Crystal record: ZrTiSe4Br4 (C2)

ZrTiSe4Br4 was built from ZrS2Br2 (C2/m; itself a constructed crystal) by replacing 50% of the Zr by Ti in an ordered pattern, then replacing S by Se.

How was it computed?
We optimised the atoms and lattice with plane-wave r2SCAN+D3(BJ) in our DFT code, keeping the symmetry. For comparison we relaxed it with the hybrid HSE06+D3(BJ) (our DFT code) and rVV10 (our DFT code).

Computing times, on virtual CPUs of a shared AMD EPYC server
Method | k-points | One run
r2SCAN+D3(BJ) (our DFT code) | 4×4×4 | 89 s on 1 CPU
rVV10 (our DFT code) | 4×4×4 | 50 s on 1 CPU
r2SCANh (VASP) | 3×3×2 | not given
HSE06+D3(BJ) (our DFT code) | 3×3×3 | 2 min on 1 CPU
One run is the wall time to compute the 10-atom cell from scratch, at fixed geometry with those k-points, plus any analysis of its bands, orbitals and charges, which differs between methods. Semilocal runs correct the energies, forces and stresses of HSE06+D3(BJ) (our DFT code) for a coarse k-mesh, and a single run's time leaves them out.

The formation energy's elemental references include the Br2 molecule. HSE06+D3(BJ) (our DFT code): In tests on layered crystals, this functional made a layer's own lattice about 1% too small, and put the layers about 3% too close. The HSE06+D3(BJ) k-mesh is coarse, which can put its gap about 0.05 eV off.

What does the calculation predict?
Property | Method and value
Band gap (eV) | r2SCAN+D3(BJ) gives 1.09, HSE06+D3(BJ) gives 1.69, rVV10 gives 0.76
Formation energy (eV/atom) | r2SCAN+D3(BJ) gives −1.274, HSE06+D3(BJ) gives −1.246, rVV10 gives −1.142
Volume per atom (Å³) | r2SCAN+D3(BJ) gives 26.55, HSE06+D3(BJ) gives 24.99, rVV10 gives 26.95
Bulk modulus (GPa) | rVV10 gives 26

In r2SCAN+D3(BJ) the gap is nearly direct; the valence edge is mainly Se p; the conduction edge is mainly Ti d.

What is known of its stability?
At 0 K, r2SCAN+D3(BJ) finds no imaginary vibration at the zone centre.

Where are the atoms?
The crystal is monoclinic (C2). Its primitive cell in fractional coordinates:
a, b, c = 6.963, 6.963, 7.026 Å; α, β, γ = 100.71°, 100.71°, 122.36°
Se 0.1345 0.1406 0.3256
Se 0.8594 0.8655 0.6744
Se 0.324 0.335 0.1156
Se 0.665 0.676 0.8844
Br 0.0124 0.4303 0.7569
Br 0.9793 0.5502 0.2344
Br 0.5697 0.9876 0.2431
Br 0.4498 0.0207 0.7656
Ti 0.8622 0.1378 0
Zr 0.1436 0.8564 0